Relaxed surfaces of MgCo2S4 (Fd-3m)

Miller indices refer to the conventional cell with roughly a = 9.8 Å. A slab's termination, or an adsorbate's site, needn't be the most stable one. Unless it was free, the lattice is the bulk crystal's, which may come from another functional.

A (100) slab (24 Co, 12 Mg and 48 S atoms), relaxed in r2SCAN with the first 30 atoms held:
84
Lattice="6.8996 0 0 0 13.7993 0 0 0 28.9563" pbc="T T F"
Mg 3.45 1.725 12.039
Mg 3.45 8.625 12.039
S 0 3.689 13.089
S 0 6.66 13.089
S 0 10.589 13.089
S 0 13.56 13.089
Co 1.725 5.175 13.258
Co 5.175 5.175 13.258
Co 1.725 12.074 13.258
Co 5.175 12.074 13.258
S 3.45 3.689 13.428
S 3.45 6.66 13.428
S 3.45 10.589 13.428
S 3.45 13.56 13.428
Mg 0 1.725 14.478
Mg 0 8.625 14.478
S 1.965 5.175 15.528
S 4.935 5.175 15.528
S 1.965 12.074 15.528
S 4.935 12.074 15.528
Co 3.45 0 15.698
Co 3.45 3.45 15.698
Co 3.45 6.9 15.698
Co 3.45 10.349 15.698
S 1.965 1.725 15.867
S 4.935 1.725 15.867
S 1.965 8.625 15.867
S 4.935 8.625 15.867
Mg 0 5.175 16.918
Mg 0 12.074 16.918
S 3.45 0.373 8.266
S 3.45 3.192 8.3
S 3.45 7.158 8.306
S 3.45 9.977 8.267
S 0 0.486 8.39
S 0 9.863 8.389
Co 1.732 1.841 8.569
Co 5.168 1.841 8.569
S 0 3.348 8.561
S 0 7.001 8.562
Co 1.732 8.508 8.57
Co 5.167 8.508 8.57
Mg 0 12.074 8.891
Mg 3.45 12.074 9.411
Mg 3.45 5.172 9.558
S 1.442 1.783 10.69
S 5.457 1.783 10.69
S 1.442 8.566 10.691
S 5.457 8.566 10.691
Co 0 0.097 10.832
Co 0 10.252 10.832
Co 0 3.472 10.857
Co 0 6.876 10.856
S 1.531 12.074 10.912
S 5.368 12.074 10.912
S 1.498 5.175 11.012
S 5.401 5.175 11.012
S 3.45 3.159 17.922
S 3.45 0.22 17.973
S 3.45 10.136 17.969
Co 1.71 1.716 18.104
Co 5.19 1.716 18.104
S 3.45 7.114 18.053
Co 1.716 8.645 18.128
Co 5.183 8.645 18.128
S 0 0.291 18.259
S 0 3.177 18.266
S 0 7.207 18.279
S 0 10.098 18.268
Mg 3.45 4.929 19.399
Mg 3.45 12.082 19.471
Co 0 0.12 20.39
S 1.467 1.819 20.407
S 5.432 1.819 20.407
Co 0 3.475 20.391
Co 0 7.024 20.416
Co 0 10.483 20.402
S 1.5 8.704 20.463
S 5.4 8.704 20.463
S 1.394 12.166 20.679
S 5.505 12.166 20.679
S 1.521 5.393 20.782
S 5.379 5.393 20.782
Mg 3.45 7.267 20.852

A (311) slab (32 Co, 16 Mg and 64 S atoms), relaxed in r2SCAN:
112
Lattice="11.9505 0 0 3.9835 13.2118 0 0 0 26.0881" pbc="T T F"
S 8.176 1.232 7.58
S 11.131 10.917 7.571
S 8.368 4.955 7.771
S 9.213 7.755 7.767
S 1.06 1.436 8.081
Mg 10.551 1.98 8.146
S 2.074 4.799 8.133
S 3.171 8.094 8.051
Mg 12.73 9.003 8.145
S 4.069 11.36 8.276
Co 2.81 2.755 8.731
Co 3.846 6.024 8.728
Mg 7.071 3.034 8.754
Co 10.039 5.986 8.807
Co 7.821 6.65 8.848
Co 4.899 9.366 8.783
Mg 9.242 10.045 8.799
Co 12.345 12.463 8.849
Co 5.834 12.639 8.779
S 3.716 0.696 8.958
S 5.766 7.257 9.109
S 4.698 3.947 9.249
S 6.786 10.607 9.296
S 10.989 4.086 9.482
S 11.881 7.051 9.495
S 10.034 0.294 9.808
S 13.177 10.683 9.824
Co 12.95 5.116 10.123
Co 15.069 11.654 10.381
S 2.122 3.287 10.682
S 2.972 6.022 10.694
S 9.058 6.292 10.744
S 4.273 9.779 10.805
S 5.089 12.585 10.788
S 11.339 12.766 10.775
Mg 4.956 0.302 10.951
S 8.04 2.884 11.045
S 10.134 9.643 11.104
Mg 6.716 6.995 11.311
Co 3.977 4.201 11.521
Co 9.864 4.181 11.508
Co 10.933 7.568 11.542
Co 6.099 10.779 11.592
Co 8.953 0.86 11.677
Mg 0.886 1.541 11.743
Co 12.002 10.819 11.709
S 11.719 5.465 12.038
Mg 3.003 8.087 11.967
S 13.849 12.044 12.285
S 10.598 2.228 12.39
S 4.969 2.306 12.357
S 12.665 8.769 12.437
S 7.949 11.825 12.423
S 5.822 5.152 12.473
S 7.084 8.968 12.543
Co 6.909 3.258 13.008
Co 9.025 9.953 13.08
S 8.85 4.244 13.545
S 10.112 8.059 13.615
S 7.985 1.386 13.665
S 3.269 4.443 13.651
S 10.965 10.906 13.731
S 5.336 10.984 13.698
S 2.085 1.168 13.803
Mg 12.931 5.125 14.121
S 4.215 7.747 14.05
Mg 15.048 11.671 14.345
Co 3.932 2.393 14.379
Co 6.981 12.352 14.411
Co 9.835 2.432 14.496
Co 5.001 5.644 14.546
Co 6.07 9.031 14.58
Co 11.957 9.01 14.567
Mg 9.218 6.216 14.777
S 5.8 3.568 14.984
S 7.894 10.328 15.043
Mg 10.978 12.91 15.137
S 4.595 0.446 15.313
S 10.845 0.626 15.3
S 11.661 3.433 15.283
S 6.876 6.92 15.344
S 12.962 7.19 15.394
S 13.812 9.925 15.406
Co 0.866 1.558 15.707
Co 2.984 8.096 15.965
S 2.757 2.529 16.264
S 5.9 12.918 16.28
S 4.054 6.161 16.593
S 4.945 9.126 16.606
S 9.148 2.605 16.792
S 11.236 9.264 16.839
S 10.168 5.955 16.979
S 12.218 12.516 17.13
Co 3.589 0.749 17.239
Co 8.113 6.562 17.24
Co 10.1 0.573 17.309
Mg 6.692 3.167 17.289
Co 11.035 3.846 17.305
Co 5.895 7.226 17.281
Mg 8.863 10.178 17.334
Co 12.088 7.188 17.36
Co 13.124 10.457 17.357
S 11.865 1.852 17.813
Mg 3.204 4.209 17.943
Mg 5.383 11.231 17.942
S 12.763 5.118 18.037
S 13.86 8.412 17.955
S 14.874 11.776 18.007
S 6.721 5.457 18.321
S 7.567 8.256 18.317
S 4.803 2.295 18.517
S 7.758 11.98 18.508

A (100) slab (12 Co, 6 Mg and 24 S atoms), relaxed in r2SCAN with the first 14 atoms held:
42
Lattice="6.8996 0 0 0 6.8996 0 0 0 27.9061" pbc="T T F"
Mg 5.175 3.45 12.039
S 0.24 0 13.089
S 3.21 0 13.089
Co 1.725 1.725 13.258
Co 1.725 5.175 13.258
S 0.24 3.45 13.428
S 3.21 3.45 13.428
Mg 5.175 0 14.478
S 1.725 1.965 15.528
S 1.725 4.935 15.528
Co 0 3.45 15.698
Co 3.45 3.45 15.698
S 5.175 1.965 15.867
S 5.175 4.935 15.867
Mg 1.725 1.24 8.224
S 3.683 3.194 8.175
S 6.666 3.194 8.175
Co 5.175 1.532 8.527
Co 5.175 4.968 8.533
S 3.693 6.733 8.473
S 6.656 6.733 8.473
Mg 1.725 3.677 9.544
S 5.175 1.412 10.681
S 5.175 5.412 10.702
Co 3.466 6.882 10.827
Co 6.883 6.882 10.827
S 1.725 1.518 10.864
S 1.725 5.448 11.029
Mg 1.725 6.893 16.952
S 3.667 3.45 17.974
S 6.682 3.45 17.974
Co 5.175 1.714 18.116
Co 5.175 5.188 18.115
S 3.741 0.002 18.25
S 6.608 0.002 18.25
Mg 1.725 3.45 19.498
Co 3.467 0.001 20.353
Co 6.883 0.001 20.353
S 5.175 1.48 20.402
S 5.175 5.421 20.401
S 1.725 1.379 20.691
S 1.725 5.522 20.689

A (110) slab (12 Co, 6 Mg and 24 S atoms), relaxed in r2SCAN with the first 14 atoms held:
42
Lattice="6.8996 0 0 0 9.7576 0 0 0 23.1841" pbc="T T F"
S 5.175 0.169 10.61
S 1.725 9.588 10.61
Co 5.175 2.439 10.849
Co 1.725 7.318 10.849
S 5.175 4.709 11.089
S 1.725 5.048 11.089
Mg 1.725 1.22 12.574
S 3.689 2.609 12.574
S 6.66 2.609 12.574
Co 0 4.879 12.574
Co 3.45 4.879 12.574
S 0.24 7.149 12.574
S 3.21 7.149 12.574
Mg 5.175 8.538 12.574
S 5.175 4.327 7.065
S 1.725 5.43 7.065
S 5.175 0.127 7.61
S 1.725 9.631 7.61
Co 5.175 2.336 7.7
Co 1.725 7.422 7.7
Mg 1.725 3.859 8.866
Mg 5.175 5.898 8.866
Co 0 0 9.141
Co 3.45 0 9.141
S 3.64 2.246 9.183
S 6.71 2.246 9.183
S 0.19 7.512 9.183
S 3.26 7.512 9.183
S 5.175 4.685 14.068
S 1.725 5.072 14.068
Co 5.175 2.416 14.318
Co 1.725 7.341 14.318
S 5.175 0.217 14.516
S 1.725 9.54 14.516
Mg 1.725 3.288 15.594
Mg 5.175 6.469 15.594
Co 0 0 15.738
Co 3.45 0 15.738
S 3.684 2.149 16.055
S 6.665 2.149 16.055
S 0.235 7.608 16.055
S 3.215 7.608 16.055

A (210) slab (20 Co, 10 Mg and 40 S atoms), relaxed in r2SCAN with the first 25 atoms held:
70
Lattice="9.7576 0 0 -4.8788 10.9093 0 0 0 25.5324" pbc="T T F"
S 4.709 9.894 10.736
Mg 6.098 2.727 11.054
S -0.169 6.47 11.372
S 2.27 1.318 11.524
Co 0 1.091 11.599
Co -2.439 6.546 11.599
S 7.488 0.864 11.675
S 5.048 6.621 11.827
Mg -1.22 10.364 12.145
S 0.169 3.197 12.463
S 2.609 8.955 12.615
Co 2.439 3.273 12.69
Co 4.879 8.727 12.69
S -2.609 8.5 12.766
S 4.709 3.349 12.918
Mg 1.22 7.091 13.236
S 4.709 10.834 13.554
S 7.149 5.682 13.706
Co 7.318 0 13.781
Co 4.879 5.455 13.781
S 2.609 5.227 13.857
S 5.048 0.076 14.009
Mg -1.22 3.818 14.327
S 5.048 7.561 14.645
S 2.609 2.409 14.796
S 7.326 3.935 6.835
Co 5.272 3.731 7.368
S 5.277 5.774 7.912
S 2.78 0.456 8.133
Mg 8.059 2.116 8.145
Co -2.281 5.55 8.42
S 6.873 0.09 8.539
S -0.052 5.565 8.551
Co 4.799 0.558 9.013
S 4.661 2.677 9.023
Mg -3.283 9.586 9.143
S 2.206 7.881 9.36
Co 2.495 2.164 9.531
S -2.199 7.474 9.499
Co 0.048 7.566 9.544
S 0.22 2.269 9.601
Mg 3.726 6.049 9.793
S 0.135 9.69 10.309
S 7.555 4.605 10.394
Co 0.035 4.38 10.522
Co 2.399 9.835 10.504
S 2.303 4.167 10.597
Co -2.444 7.653 14.818
Co 4.89 2.161 14.884
S 7.141 1.904 14.971
S -0.216 7.745 15.034
Mg 1.022 0.683 15.605
S 4.723 4.291 15.781
Co 2.433 4.452 15.839
S -2.254 9.675 15.838
S 2.215 9.934 15.848
Co -0.044 9.829 15.902
S 0.23 4.501 16.133
Mg 3.682 8.15 16.61
S 5.048 0.995 16.836
Co 7.265 0.951 16.92
Co -0.002 6.625 16.863
S -2.257 6.809 16.957
S 2.211 6.305 17.066
Mg 6.517 4.546 17.366
S 9.536 0.491 17.71
Co -2.395 8.83 17.765
S -0.219 8.635 17.917
S 5.23 9.341 18.129
S 7.587 2.681 18.21

A (110) slab (24 Co, 12 Mg and 48 S atoms), relaxed in r2SCAN:
84
Lattice="6.8996 0 0 0 19.5151 0 0 0 24.6695" pbc="T T F"
S 3.671 2.715 7.193
S 6.679 2.715 7.193
S 0.219 6.985 7.177
S 3.231 6.985 7.177
Mg 5.175 8.204 7.548
Mg 1.725 1.504 7.552
Co 0.005 4.852 7.565
Co 3.445 4.852 7.565
S 5.175 14.158 8.528
S 1.725 15.167 8.492
S 5.175 4.641 8.773
S 1.725 5.075 8.788
Co 5.175 2.397 8.915
Co 1.725 7.326 8.892
S 5.175 0.092 9.128
S 1.725 9.634 9.055
S 5.175 9.97 9.104
Co 5.175 12.191 9.169
Co 1.725 17.11 9.195
S 1.725 19.327 9.19
Mg 1.725 13.607 10.293
Mg 5.175 15.703 10.337
S 3.708 2.23 10.627
S 6.641 2.23 10.627
S 0.248 7.509 10.599
S 3.202 7.509 10.599
Co 0.037 9.766 10.591
Co 3.413 9.766 10.591
Mg 1.725 3.581 10.72
Mg 5.175 6.144 10.685
S 3.628 12.022 10.651
S 6.721 12.022 10.651
S 0.187 17.272 10.687
S 3.263 17.272 10.687
Co 3.488 19.506 10.67
Co 6.862 19.506 10.67
S 1.725 9.581 12.06
S 5.175 9.935 12.093
S 5.175 0.152 12.159
S 1.725 19.367 12.2
Co 5.175 2.422 12.338
Co 1.725 7.318 12.335
Co 5.175 12.214 12.331
Co 1.725 17.076 12.335
S 5.175 14.485 12.51
S 1.725 14.784 12.47
S 5.175 4.701 12.577
S 1.725 5.055 12.61
Mg 1.725 11.055 13.95
S 3.628 2.614 14.018
S 6.721 2.614 14.018
Mg 5.175 8.492 13.984
S 3.708 12.406 14.042
S 6.641 12.406 14.042
Co 3.488 14.645 13.999
Co 6.862 14.645 13.999
S 0.187 16.88 13.982
S 3.263 16.88 13.982
Co 0.037 4.87 14.078
Co 3.413 4.87 14.078
S 0.248 7.127 14.071
S 3.202 7.127 14.071
Mg 5.175 18.449 14.333
Mg 1.725 1.029 14.377
Co 5.175 2.445 15.5
S 5.175 14.544 15.542
S 1.725 14.824 15.479
Co 1.725 17.042 15.474
S 5.175 4.667 15.565
S 1.725 5.002 15.615
Co 1.725 7.311 15.777
Co 5.175 12.239 15.754
S 1.725 9.562 15.882
S 5.175 9.995 15.896
S 5.175 0.479 16.141
S 1.725 18.984 16.177
Mg 5.175 6.433 17.121
Co 0.005 9.785 17.104
Co 3.445 9.785 17.104
Mg 1.725 13.132 17.117
S 0.219 7.651 17.492
S 3.231 7.651 17.492
S 3.671 11.921 17.477
S 6.679 11.921 17.477
